Relaxed structures from a DFT study of the hcp Ru(0001) / 4 atomic planes of bcc Mo(110) / hcp Ru(0001) junction

They can include metastable forms and reference structures, such as a clean host or a free molecule. Learned potentials proposed many of the starting structures, and made any amorphous part.

The stack (Mo56Ru150), relaxed in r2SCAN under constraints:
206
Lattice="8.1371 0 0 1.4067 11.8082 0 0 0 42" pbc="T T F"
Ru 2.72 1.573 6.5
Ru 5.432 1.573 6.5
Ru 8.145 1.573 6.5
Ru 1.374 3.935 6.5
Ru 4.086 3.935 6.5
Ru 6.799 3.935 6.5
Ru 2.74 6.297 6.5
Ru 5.452 6.297 6.5
Ru 8.165 6.297 6.5
Ru 1.394 8.658 6.5
Ru 4.106 8.658 6.5
Ru 6.819 8.658 6.5
Ru 2.76 11.02 6.5
Ru 5.473 11.02 6.5
Ru 8.185 11.02 6.5
Ru 2.712 0.001 8.624
Ru 5.424 0.001 8.624
Ru 8.136 0.001 8.624
Ru 1.366 2.363 8.624
Ru 4.078 2.363 8.624
Ru 6.79 2.363 8.624
Ru 2.732 4.724 8.624
Ru 5.444 4.724 8.624
Ru 8.157 4.724 8.624
Ru 1.386 7.086 8.624
Ru 4.098 7.086 8.624
Ru 6.81 7.086 8.624
Ru 2.752 9.448 8.624
Ru 5.464 9.448 8.624
Ru 8.177 9.448 8.624
Ru 2.708 1.567 10.738
Ru 5.423 1.572 10.735
Ru 8.128 1.558 10.735
Ru 1.378 3.931 10.733
Ru 4.096 3.938 10.746
Ru 6.811 3.945 10.739
Ru 2.751 6.301 10.748
Ru 2.749 11.012 10.746
Ru 5.469 11.018 10.744
Ru 5.467 6.303 10.763
Ru 8.182 6.309 10.752
Ru 1.398 8.661 10.754
Ru 4.112 8.659 10.75
Ru 6.824 8.654 10.767
Ru 8.172 11.008 10.758
Ru 1.331 2.33 12.845
Ru 4.052 2.349 12.822
Ru 6.772 2.369 12.842
Ru 2.753 4.713 12.847
Ru 5.477 4.718 12.848
Ru 4.086 11.801 12.845
Ru 5.399 0.017 12.873
Ru 8.202 4.743 12.858
Ru 1.419 7.101 12.884
Ru 4.123 7.09 12.873
Ru 6.847 7.074 12.89
Ru 8.177 9.424 12.91
Ru 2.748 9.451 12.879
Ru 5.467 9.458 12.889
Ru 9.51 11.776 12.873
Ru 5.38 1.66 14.948
Ru 1.452 3.856 14.931
Ru 2.636 1.547 14.98
Ru 8.03 1.502 14.952
Ru 4.134 3.962 14.963
Ru 6.884 3.979 14.951
Ru 2.842 6.227 14.983
Ru 5.477 6.239 15.023
Ru 8.283 6.277 15.047
Ru 4.154 8.644 14.999
Ru 6.789 8.581 15.042
Ru 2.732 11.018 15.036
Ru 8.073 10.97 15.027
Ru 5.44 11.069 14.976
Ru 1.442 8.651 15.066
Mo 3.402 2.701 17.206
Mo 2.583 0.118 17.253
Mo 5.555 0.912 17.289
Mo 0.523 1.918 17.282
Mo 6.269 3.474 17.271
Mo 1.171 4.465 17.295
Mo 4.189 5.277 17.295
Mo 7.14 6.055 17.279
Mo 2.042 6.94 17.295
Mo 5.112 7.77 17.312
Mo 8.143 8.615 17.268
Mo 3.02 9.42 17.277
Mo 6.062 10.242 17.299
Mo 9.168 11.166 17.27
Mo 4.027 0.582 19.52
Mo 7.04 1.433 19.506
Mo 1.9 2.284 19.518
Mo 4.876 3.105 19.523
Mo 7.872 3.968 19.52
Mo 2.736 4.808 19.536
Mo 5.729 5.63 19.539
Mo 8.731 6.513 19.547
Mo 6.629 8.159 19.538
Mo 1.509 9.036 19.533
Mo 4.533 9.863 19.543
Mo 7.559 10.692 19.523
Mo 2.431 11.561 19.519
Mo 3.611 7.34 19.555
Mo 2.516 0.17 21.75
Mo 5.54 0.988 21.754
Mo 0.41 1.863 21.767
Mo 3.405 2.693 21.767
Mo 6.411 3.528 21.784
Mo 1.268 4.392 21.775
Mo 4.245 5.216 21.783
Mo 7.241 6.066 21.796
Mo 2.108 6.918 21.782
Mo 5.111 7.744 21.777
Mo 8.118 8.622 21.78
Mo 2.998 9.455 21.761
Mo 6.024 10.273 21.763
Mo 9.043 11.15 21.768
Mo 4.043 0.546 23.997
Mo 7.143 1.462 24.024
Mo 1.964 2.224 24.041
Mo 4.942 3.018 24.004
Mo 8.046 4.019 24.018
Mo 5.651 5.574 24.032
Mo 8.693 6.572 24.015
Mo 3.568 7.382 24.016
Mo 6.518 8.159 24.03
Mo 1.425 9.052 24.015
Mo 4.495 9.882 23.997
Mo 7.526 10.724 24.034
Mo 2.404 11.53 24.021
Mo 2.782 4.8 24.097
Ru 8.971 10.75 26.239
Ru 0.715 1.31 26.266
Ru 6.058 1.258 26.272
Ru 3.423 1.358 26.323
Ru 2.029 3.643 26.324
Ru 7.423 3.599 26.349
Ru 3.529 6.06 26.337
Ru 2.232 8.325 26.324
Ru 4.866 8.339 26.28
Ru 7.675 8.375 26.259
Ru 3.543 10.741 26.304
Ru 6.181 10.679 26.26
Ru 4.774 3.755 26.352
Ru 0.845 5.951 26.373
Ru 6.276 6.077 26.351
Ru 4.793 2.112 28.428
Ru 7.495 2.063 28.429
Ru 7.596 6.838 28.444
Ru 3.516 9.185 28.43
Ru 6.24 9.169 28.413
Ru 8.948 9.197 28.419
Ru 2.14 11.548 28.424
Ru 7.57 11.519 28.393
Ru 4.861 11.554 28.412
Ru 2.072 2.087 28.458
Ru 0.724 4.423 28.457
Ru 3.446 4.444 28.479
Ru 6.165 4.464 28.459
Ru 2.147 6.807 28.455
Ru 4.87 6.813 28.454
Ru 6.159 1.293 30.544
Ru 4.862 8.396 30.54
Ru 6.219 10.747 30.535
Ru 8.929 10.754 30.549
Ru 0.737 1.297 30.556
Ru 3.457 1.303 30.558
Ru 2.103 3.659 30.564
Ru 4.818 3.664 30.567
Ru 7.522 3.651 30.568
Ru 0.772 6.024 30.569
Ru 3.491 6.03 30.556
Ru 6.206 6.037 30.562
Ru 2.145 8.394 30.554
Ru 7.576 8.402 30.551
Ru 3.506 10.752 30.552
Ru 2.107 2.092 32.678
Ru 4.82 2.092 32.678
Ru 7.532 2.092 32.678
Ru 0.761 4.453 32.678
Ru 3.473 4.453 32.678
Ru 6.186 4.453 32.678
Ru 2.127 6.815 32.678
Ru 4.84 6.815 32.678
Ru 7.552 6.815 32.678
Ru 3.494 9.177 32.678
Ru 6.206 9.177 32.678
Ru 8.918 9.177 32.678
Ru 2.148 11.538 32.678
Ru 4.86 11.538 32.678
Ru 7.572 11.538 32.678
Ru 0.749 1.303 34.802
Ru 3.462 1.303 34.802
Ru 6.174 1.303 34.802
Ru 2.115 3.664 34.802
Ru 4.828 3.664 34.802
Ru 7.54 3.664 34.802
Ru 0.769 6.026 34.802
Ru 3.482 6.026 34.802
Ru 6.194 6.026 34.802
Ru 2.136 8.388 34.802
Ru 4.848 8.388 34.802
Ru 7.56 8.388 34.802
Ru 3.502 10.749 34.802
Ru 6.214 10.749 34.802
Ru 8.927 10.749 34.802

The stack (Mo56Ru150), relaxed in r2SCAN under constraints:
206
Lattice="8.1371 0 0 1.4067 11.8082 0 0 0 42" pbc="T T F"
Ru 2.72 1.573 6.5
Ru 5.432 1.573 6.5
Ru 8.145 1.573 6.5
Ru 1.374 3.935 6.5
Ru 4.086 3.935 6.5
Ru 6.799 3.935 6.5
Ru 2.74 6.297 6.5
Ru 5.452 6.297 6.5
Ru 8.165 6.297 6.5
Ru 1.394 8.658 6.5
Ru 4.106 8.658 6.5
Ru 6.819 8.658 6.5
Ru 2.76 11.02 6.5
Ru 5.473 11.02 6.5
Ru 8.185 11.02 6.5
Ru 2.712 0.001 8.624
Ru 5.424 0.001 8.624
Ru 8.136 0.001 8.624
Ru 1.366 2.363 8.624
Ru 4.078 2.363 8.624
Ru 6.79 2.363 8.624
Ru 2.732 4.724 8.624
Ru 5.444 4.724 8.624
Ru 8.157 4.724 8.624
Ru 1.386 7.086 8.624
Ru 4.098 7.086 8.624
Ru 6.81 7.086 8.624
Ru 2.752 9.448 8.624
Ru 5.464 9.448 8.624
Ru 8.177 9.448 8.624
Ru 2.711 1.573 10.735
Ru 5.415 1.56 10.735
Ru 8.132 1.569 10.738
Ru 1.383 3.939 10.745
Ru 4.098 3.946 10.739
Ru 6.802 3.933 10.733
Ru 8.175 6.303 10.748
Ru 2.756 11.019 10.744
Ru 8.173 11.015 10.746
Ru 2.755 6.305 10.762
Ru 5.468 6.311 10.751
Ru 1.398 8.661 10.75
Ru 4.111 8.657 10.767
Ru 6.821 8.664 10.753
Ru 5.458 11.01 10.759
Ru 6.755 2.333 12.845
Ru 1.339 2.353 12.822
Ru 4.058 2.372 12.843
Ru 2.763 4.722 12.847
Ru 8.177 4.715 12.846
Ru 9.509 11.807 12.845
Ru 2.686 0.019 12.877
Ru 5.488 4.747 12.856
Ru 1.409 7.092 12.872
Ru 4.133 7.079 12.89
Ru 6.842 7.106 12.881
Ru 5.463 9.429 12.909
Ru 2.753 9.461 12.892
Ru 8.17 9.457 12.877
Ru 6.796 11.78 12.873
Ru 2.666 1.666 14.949
Ru 6.872 3.862 14.929
Ru 4.17 3.983 14.947
Ru 5.316 1.507 14.955
Ru 8.06 1.556 14.982
Ru 1.42 3.97 14.962
Ru 2.759 6.246 15.023
Ru 8.26 6.231 14.98
Ru 5.569 6.284 15.038
Ru 1.434 8.644 14.995
Ru 4.072 8.589 15.045
Ru 5.358 10.974 15.035
Ru 8.154 11.029 15.037
Ru 2.721 11.072 14.978
Ru 6.866 8.659 15.059
Mo 0.692 2.728 17.209
Mo 8.008 0.154 17.258
Mo 2.848 0.954 17.297
Mo 5.947 1.955 17.282
Mo 3.565 3.514 17.272
Mo 6.607 4.501 17.287
Mo 1.479 5.31 17.292
Mo 4.433 6.095 17.272
Mo 7.474 6.982 17.286
Mo 2.405 7.81 17.305
Mo 5.439 8.659 17.265
Mo 8.451 9.462 17.275
Mo 3.36 10.285 17.304
Mo 6.459 11.207 17.276
Mo 1.319 0.622 19.532
Mo 4.326 1.474 19.518
Mo 7.323 2.322 19.527
Mo 2.158 3.143 19.52
Mo 5.153 4.008 19.519
Mo 8.157 4.846 19.527
Mo 3.014 5.675 19.526
Mo 6.022 6.553 19.529
Mo 0.906 7.382 19.542
Mo 3.93 8.208 19.528
Mo 6.944 9.08 19.528
Mo 1.831 9.905 19.546
Mo 4.858 10.74 19.533
Mo 7.865 11.602 19.531
Mo 7.953 0.209 21.776
Mo 2.828 1.043 21.78
Mo 5.823 1.907 21.776
Mo 0.66 2.731 21.774
Mo 3.654 3.575 21.78
Mo 6.653 4.431 21.766
Mo 1.515 5.255 21.763
Mo 4.516 6.125 21.768
Mo 7.535 6.964 21.755
Mo 2.424 7.783 21.766
Mo 5.44 8.657 21.776
Mo 8.46 9.489 21.761
Mo 3.351 10.311 21.767
Mo 6.364 11.184 21.778
Mo 1.344 0.537 24.01
Mo 4.449 1.535 24.015
Mo 2.068 3.091 24.028
Mo 5.104 4.087 24.005
Mo 8.114 4.896 24.01
Mo 2.924 5.669 24.018
Mo 5.967 6.566 24.008
Mo 0.894 7.39 23.996
Mo 3.925 8.232 24.033
Mo 6.944 9.048 24.024
Mo 1.848 9.866 24.004
Mo 4.951 10.783 24.029
Mo 7.913 11.553 24.042
Mo 7.329 2.323 24.09
Ru 4.076 5.913 26.249
Ru 5.375 8.285 26.234
Ru 3.826 1.141 26.348
Ru 6.568 1.181 26.322
Ru 2.677 3.618 26.349
Ru 8.07 3.597 26.335
Ru 1.275 5.876 26.278
Ru 6.778 5.866 26.317
Ru 2.588 8.22 26.265
Ru 8.09 8.284 26.302
Ru 3.87 10.607 26.277
Ru 6.661 10.655 26.264
Ru 9.373 10.707 26.322
Ru 1.176 1.292 26.351
Ru 5.383 3.49 26.368
Ru 3.999 4.376 28.44
Ru 2.644 6.706 28.41
Ru 5.353 6.733 28.413
Ru 8.057 6.724 28.427
Ru 1.264 9.093 28.413
Ru 3.975 9.057 28.391
Ru 6.682 9.084 28.418
Ru 5.306 11.411 28.427
Ru 2.603 11.459 28.428
Ru 2.569 2.003 28.458
Ru 5.264 1.963 28.454
Ru 7.986 1.982 28.476
Ru 6.687 4.346 28.45
Ru 1.273 4.35 28.452
Ru 8.019 11.434 28.455
Ru 1.265 5.934 30.537
Ru 3.98 5.939 30.546
Ru 2.622 8.285 30.534
Ru 5.333 8.291 30.544
Ru 8.046 8.29 30.549
Ru 3.97 10.639 30.542
Ru 1.221 1.203 30.564
Ru 3.926 1.19 30.565
Ru 6.642 1.197 30.561
Ru 2.608 3.576 30.559
Ru 5.312 3.562 30.565
Ru 8.03 3.568 30.552
Ru 6.685 5.932 30.551
Ru 6.683 10.643 30.553
Ru 9.403 10.649 30.555
Ru 2.588 1.99 32.674
Ru 5.3 1.99 32.674
Ru 8.013 1.99 32.674
Ru 1.242 4.352 32.674
Ru 3.954 4.352 32.674
Ru 6.667 4.352 32.674
Ru 2.608 6.714 32.674
Ru 5.321 6.714 32.674
Ru 8.033 6.714 32.674
Ru 1.262 9.075 32.674
Ru 3.975 9.075 32.674
Ru 6.687 9.075 32.674
Ru 2.628 11.437 32.674
Ru 5.341 11.437 32.674
Ru 8.053 11.437 32.674
Ru 1.23 1.201 34.799
Ru 3.942 1.201 34.799
Ru 6.655 1.201 34.799
Ru 2.596 3.563 34.799
Ru 5.309 3.563 34.799
Ru 8.021 3.563 34.799
Ru 1.25 5.924 34.799
Ru 3.963 5.924 34.799
Ru 6.675 5.924 34.799
Ru 2.617 8.286 34.799
Ru 5.329 8.286 34.799
Ru 8.041 8.286 34.799
Ru 1.27 10.648 34.799
Ru 3.983 10.648 34.799
Ru 6.695 10.648 34.799

The stack (Mo56Ru150), relaxed in r2SCAN under constraints:
206
Lattice="8.1371 0 0 1.4067 11.8082 0 0 0 42" pbc="T T F"
Ru 2.72 1.573 6.5
Ru 5.432 1.573 6.5
Ru 8.145 1.573 6.5
Ru 1.374 3.935 6.5
Ru 4.086 3.935 6.5
Ru 6.799 3.935 6.5
Ru 2.74 6.297 6.5
Ru 5.452 6.297 6.5
Ru 8.165 6.297 6.5
Ru 1.394 8.658 6.5
Ru 4.106 8.658 6.5
Ru 6.819 8.658 6.5
Ru 2.76 11.02 6.5
Ru 5.473 11.02 6.5
Ru 8.185 11.02 6.5
Ru 2.712 0.001 8.624
Ru 5.424 0.001 8.624
Ru 8.136 0.001 8.624
Ru 1.366 2.363 8.624
Ru 4.078 2.363 8.624
Ru 6.79 2.363 8.624
Ru 2.732 4.724 8.624
Ru 5.444 4.724 8.624
Ru 8.157 4.724 8.624
Ru 1.386 7.086 8.624
Ru 4.098 7.086 8.624
Ru 6.81 7.086 8.624
Ru 2.752 9.448 8.624
Ru 5.464 9.448 8.624
Ru 8.177 9.448 8.624
Ru 2.73 1.578 10.747
Ru 5.446 1.586 10.74
Ru 8.149 1.572 10.734
Ru 1.384 3.941 10.748
Ru 1.382 8.653 10.745
Ru 4.102 8.658 10.744
Ru 2.749 11.016 10.738
Ru 5.464 11.02 10.735
Ru 8.168 11.007 10.733
Ru 4.101 3.943 10.763
Ru 6.814 3.949 10.751
Ru 2.744 6.299 10.75
Ru 5.456 6.295 10.767
Ru 8.167 6.302 10.753
Ru 6.804 8.649 10.758
Ru 5.407 0.012 12.842
Ru 1.387 2.355 12.847
Ru 4.112 2.361 12.85
Ru 2.719 9.445 12.843
Ru 4.094 11.801 12.822
Ru 9.51 11.782 12.845
Ru 6.835 2.387 12.859
Ru 2.754 4.732 12.873
Ru 5.478 4.718 12.892
Ru 8.187 4.745 12.881
Ru 1.378 7.096 12.876
Ru 4.098 7.101 12.892
Ru 6.807 7.068 12.909
Ru 8.142 9.418 12.869
Ru 5.438 9.467 12.876
Ru 8.226 1.503 14.934
Ru 8.075 10.952 14.948
Ru 5.425 11.118 14.948
Ru 2.768 1.607 14.965
Ru 5.521 1.614 14.954
Ru 1.468 3.872 14.982
Ru 4.104 3.883 15.025
Ru 6.915 3.926 15.042
Ru 5.414 6.229 15.045
Ru 2.777 6.288 14.995
Ru 6.703 8.615 15.032
Ru 1.36 8.669 15.034
Ru 4.065 8.714 14.976
Ru 2.678 11.005 14.979
Ru 8.209 6.299 15.058
Mo 2.004 0.384 17.211
Mo 4.876 1.168 17.273
Mo 7.921 2.15 17.288
Mo 2.8 2.96 17.294
Mo 5.758 3.749 17.271
Mo 0.66 4.629 17.285
Mo 3.73 5.458 17.306
Mo 6.768 6.311 17.264
Mo 1.641 7.109 17.273
Mo 4.683 7.932 17.303
Mo 7.785 8.86 17.276
Mo 2.6 9.613 17.256
Mo 5.572 10.41 17.296
Mo 8.666 11.416 17.28
Mo 3.477 0.79 19.521
Mo 6.472 1.657 19.519
Mo 1.34 2.495 19.528
Mo 4.336 3.323 19.527
Mo 7.344 4.201 19.529
Mo 2.23 5.029 19.542
Mo 5.254 5.855 19.527
Mo 8.268 6.728 19.527
Mo 3.154 7.553 19.546
Mo 6.181 8.388 19.532
Mo 9.187 9.251 19.529
Mo 4.046 10.078 19.531
Mo 7.052 10.931 19.518
Mo 1.911 11.779 19.526
Mo 1.981 0.378 21.774
Mo 4.975 1.223 21.781
Mo 7.975 2.079 21.765
Mo 2.836 2.903 21.764
Mo 5.839 3.773 21.769
Mo 0.721 4.612 21.755
Mo 3.746 5.431 21.765
Mo 6.763 6.305 21.776
Mo 1.645 7.137 21.761
Mo 4.673 7.958 21.766
Mo 7.687 8.832 21.777
Mo 2.545 9.664 21.776
Mo 5.555 10.498 21.781
Mo 8.551 11.363 21.775
Mo 3.389 0.734 24.027
Mo 6.427 1.729 24.006
Mo 1.3 2.539 24.01
Mo 4.248 3.313 24.019
Mo 7.291 4.209 24.009
Mo 2.219 5.033 23.996
Mo 5.249 5.876 24.033
Mo 8.268 6.69 24.024
Mo 3.173 7.509 24.003
Mo 6.275 8.426 24.028
Mo 1.1 9.195 24.042
Mo 4.074 9.988 24.008
Mo 7.177 10.986 24.015
Mo 1.92 11.773 24.091
Ru 6.701 5.922 26.234
Ru 1.259 1.234 26.334
Ru 4.004 1.254 26.347
Ru 2.6 3.512 26.277
Ru 5.401 3.55 26.251
Ru 8.103 3.502 26.317
Ru 1.277 5.921 26.302
Ru 3.913 5.856 26.263
Ru 5.196 8.242 26.275
Ru 2.561 8.344 26.322
Ru 7.988 8.292 26.264
Ru 6.56 10.584 26.347
Ru 9.302 10.627 26.321
Ru 6.711 1.126 26.368
Ru 3.91 10.737 26.351
Ru 5.326 2.014 28.44
Ru 3.97 4.344 28.41
Ru 1.246 4.362 28.427
Ru 6.679 4.371 28.414
Ru 2.59 6.731 28.412
Ru 5.301 6.695 28.391
Ru 8.007 6.722 28.419
Ru 6.632 9.048 28.427
Ru 3.93 9.097 28.428
Ru 2.599 1.988 28.451
Ru 8.014 1.984 28.45
Ru 1.208 9.071 28.455
Ru 2.582 11.427 28.476
Ru 5.302 11.449 28.458
Ru 7.997 11.408 28.454
Ru 2.591 3.572 30.536
Ru 5.306 3.578 30.546
Ru 1.235 5.928 30.549
Ru 3.948 5.923 30.533
Ru 6.659 5.929 30.545
Ru 5.296 8.277 30.542
Ru 1.22 1.206 30.552
Ru 3.935 1.214 30.559
Ru 6.639 1.201 30.565
Ru 8.012 3.57 30.551
Ru 2.592 8.287 30.556
Ru 8.01 8.281 30.553
Ru 3.954 10.649 30.564
Ru 6.659 10.636 30.565
Ru 9.376 10.644 30.561
Ru 2.568 1.991 32.674
Ru 5.281 1.991 32.674
Ru 7.993 1.991 32.674
Ru 1.222 4.353 32.674
Ru 3.935 4.353 32.674
Ru 6.647 4.353 32.674
Ru 2.589 6.715 32.674
Ru 5.301 6.715 32.674
Ru 8.013 6.715 32.674
Ru 1.243 9.076 32.674
Ru 3.955 9.076 32.674
Ru 6.667 9.076 32.674
Ru 2.609 11.438 32.674
Ru 5.321 11.438 32.674
Ru 8.034 11.438 32.674
Ru 1.211 1.202 34.799
Ru 3.923 1.202 34.799
Ru 6.635 1.202 34.799
Ru 2.577 3.564 34.799
Ru 5.289 3.564 34.799
Ru 8.002 3.564 34.799
Ru 1.231 5.925 34.799
Ru 3.943 5.925 34.799
Ru 6.655 5.925 34.799
Ru 2.597 8.287 34.799
Ru 5.309 8.287 34.799
Ru 8.022 8.287 34.799
Ru 3.963 10.649 34.799
Ru 6.676 10.649 34.799
Ru 9.388 10.649 34.799

The stack (Mo56Ru149), relaxed in r2SCAN under constraints:
205
Lattice="8.1371 0 0 1.4067 11.8082 0 0 0 42" pbc="T T F"
Ru 2.72 1.573 6.5
Ru 5.432 1.573 6.5
Ru 8.145 1.573 6.5
Ru 1.374 3.935 6.5
Ru 4.086 3.935 6.5
Ru 6.799 3.935 6.5
Ru 2.74 6.297 6.5
Ru 5.452 6.297 6.5
Ru 8.165 6.297 6.5
Ru 1.394 8.658 6.5
Ru 4.106 8.658 6.5
Ru 6.819 8.658 6.5
Ru 2.76 11.02 6.5
Ru 5.473 11.02 6.5
Ru 8.185 11.02 6.5
Ru 2.712 0.001 8.624
Ru 5.424 0.001 8.624
Ru 8.136 0.001 8.624
Ru 1.366 2.363 8.624
Ru 4.078 2.363 8.624
Ru 6.79 2.363 8.624
Ru 2.732 4.724 8.624
Ru 5.444 4.724 8.624
Ru 8.157 4.724 8.624
Ru 1.386 7.086 8.624
Ru 4.098 7.086 8.624
Ru 6.81 7.086 8.624
Ru 2.752 9.448 8.624
Ru 5.464 9.448 8.624
Ru 8.177 9.448 8.624
Ru 2.701 1.559 10.736
Ru 5.42 1.567 10.737
Ru 8.134 1.571 10.735
Ru 1.382 3.945 10.735
Ru 4.087 3.93 10.729
Ru 6.805 3.938 10.742
Ru 2.757 6.314 10.75
Ru 5.463 6.303 10.747
Ru 5.462 11.016 10.748
Ru 8.182 11.019 10.747
Ru 8.179 6.307 10.761
Ru 1.4 8.659 10.768
Ru 4.111 8.666 10.753
Ru 6.824 8.662 10.751
Ru 2.749 11.011 10.762
Ru 4.041 2.329 12.841
Ru 1.342 2.372 12.842
Ru 6.76 2.353 12.82
Ru 2.771 4.747 12.845
Ru 5.458 4.712 12.842
Ru 8.181 4.724 12.839
Ru 5.393 -0.001 12.851
Ru 8.114 0.019 12.881
Ru 1.422 7.082 12.886
Ru 4.133 7.11 12.88
Ru 6.834 7.091 12.87
Ru 2.756 9.43 12.911
Ru 5.463 9.459 12.883
Ru 8.182 9.459 12.895
Ru 4.087 11.782 12.883
Ru 8.084 1.66 14.947
Ru 4.129 3.861 14.913
Ru 1.444 4.001 14.926
Ru 2.594 1.52 14.968
Ru 5.35 1.554 14.988
Ru 6.835 3.972 14.957
Ru 5.55 6.224 14.974
Ru 2.863 6.28 15.029
Ru 8.183 6.257 15.019
Ru 6.869 8.635 15.002
Ru 2.656 10.969 15.039
Ru 5.454 11.029 15.046
Ru 8.159 11.068 14.986
Ru 1.372 8.588 15.051
Ru 4.163 8.663 15.064
Mo 6.202 2.689 17.199
Mo 5.358 0.121 17.266
Mo 0.208 0.928 17.289
Mo 3.319 1.917 17.273
Mo 0.94 3.48 17.255
Mo 3.982 4.487 17.275
Mo 6.973 5.297 17.278
Mo 1.78 6.075 17.269
Mo 4.825 6.975 17.287
Mo 7.889 7.8 17.313
Mo 2.773 8.636 17.277
Mo 5.792 9.445 17.291
Mo 8.845 10.266 17.314
Mo 3.797 11.167 17.276
Mo 6.8 0.592 19.529
Mo 1.676 1.438 19.509
Mo 4.68 2.29 19.504
Mo 7.653 3.125 19.488
Mo 2.518 3.98 19.491
Mo 5.524 4.83 19.497
Mo 8.518 5.666 19.518
Mo 3.389 6.532 19.529
Mo 5.209 11.565 19.543
Mo 6.404 7.372 19.553
Mo 1.286 8.194 19.555
Mo 4.299 9.053 19.55
Mo 7.317 9.884 19.575
Mo 2.201 10.711 19.553
Mo 3.131 1.868 21.748
Mo 6.144 2.714 21.724
Mo 1.023 3.564 21.729
Mo 4.038 4.39 21.726
Mo 7.056 5.238 21.736
Mo 5.256 0.167 21.793
Mo 8.259 1.034 21.751
Mo 1.933 6.088 21.761
Mo 4.948 6.923 21.76
Mo 7.963 7.787 21.802
Mo 2.82 8.622 21.797
Mo 5.831 9.455 21.844
Mo 8.795 10.308 21.839
Mo 3.668 11.142 21.785
Mo 6.639 0.635 24.004
Mo 1.58 1.499 23.985
Mo 4.583 2.302 23.973
Mo 7.615 3.155 23.985
Mo 2.498 3.958 24.005
Mo 5.587 4.816 23.971
Mo 8.618 5.662 23.996
Mo 3.458 6.422 23.997
Mo 6.581 7.34 23.999
Mo 4.345 8.944 24.038
Mo 2.157 10.801 24.026
Mo 5.092 11.531 24.023
Mo 1.404 8.241 24.055
Mo 7.306 9.89 24.275
Ru 3.292 2.684 26.242
Ru 0.622 2.788 26.247
Ru 5.993 2.752 26.167
Ru 7.266 5.132 26.184
Ru 1.876 5.244 26.243
Ru 8.553 7.513 26.248
Ru 1.949 0.397 26.293
Ru 4.653 0.418 26.257
Ru 7.431 0.377 26.298
Ru 4.55 5.157 26.263
Ru 5.846 7.537 26.298
Ru 3.183 7.578 26.276
Ru 1.89 9.869 26.347
Ru 4.581 9.933 26.33
Ru 3.254 1.219 28.4
Ru 5.982 1.23 28.365
Ru 0.547 1.253 28.405
Ru 1.894 3.621 28.383
Ru 4.607 3.585 28.354
Ru 7.313 3.587 28.351
Ru 5.938 5.942 28.358
Ru 8.633 5.939 28.377
Ru 3.219 5.978 28.397
Ru 1.838 8.291 28.41
Ru 4.579 8.334 28.422
Ru 7.276 8.357 28.372
Ru 3.256 10.673 28.433
Ru 6.009 10.659 28.404
Ru 8.648 10.658 28.391
Ru 1.874 0.445 30.501
Ru 4.592 0.444 30.497
Ru 7.296 0.445 30.507
Ru 0.524 2.813 30.505
Ru 3.242 2.806 30.494
Ru 5.952 2.806 30.484
Ru 1.878 5.172 30.507
Ru 4.595 5.161 30.5
Ru 7.3 5.16 30.488
Ru 3.236 7.531 30.508
Ru 5.957 7.521 30.507
Ru 8.647 7.52 30.502
Ru 1.892 9.884 30.51
Ru 4.62 9.895 30.52
Ru 7.324 9.885 30.512
Ru 0.509 1.231 32.624
Ru 3.221 1.231 32.624
Ru 5.933 1.231 32.624
Ru 1.875 3.593 32.624
Ru 4.587 3.593 32.624
Ru 7.3 3.593 32.624
Ru 3.241 5.955 32.624
Ru 5.954 5.955 32.624
Ru 8.666 5.955 32.624
Ru 1.895 8.316 32.624
Ru 4.607 8.316 32.624
Ru 7.32 8.316 32.624
Ru 3.261 10.678 32.624
Ru 5.974 10.678 32.624
Ru 8.686 10.678 32.624
Ru 1.863 0.442 34.748
Ru 4.575 0.442 34.748
Ru 7.288 0.442 34.748
Ru 0.517 2.804 34.748
Ru 3.229 2.804 34.748
Ru 5.942 2.804 34.748
Ru 1.883 5.165 34.748
Ru 4.596 5.165 34.748
Ru 7.308 5.165 34.748
Ru 3.249 7.527 34.748
Ru 5.962 7.527 34.748
Ru 8.674 7.527 34.748
Ru 1.903 9.889 34.748
Ru 4.616 9.889 34.748
Ru 7.328 9.889 34.748
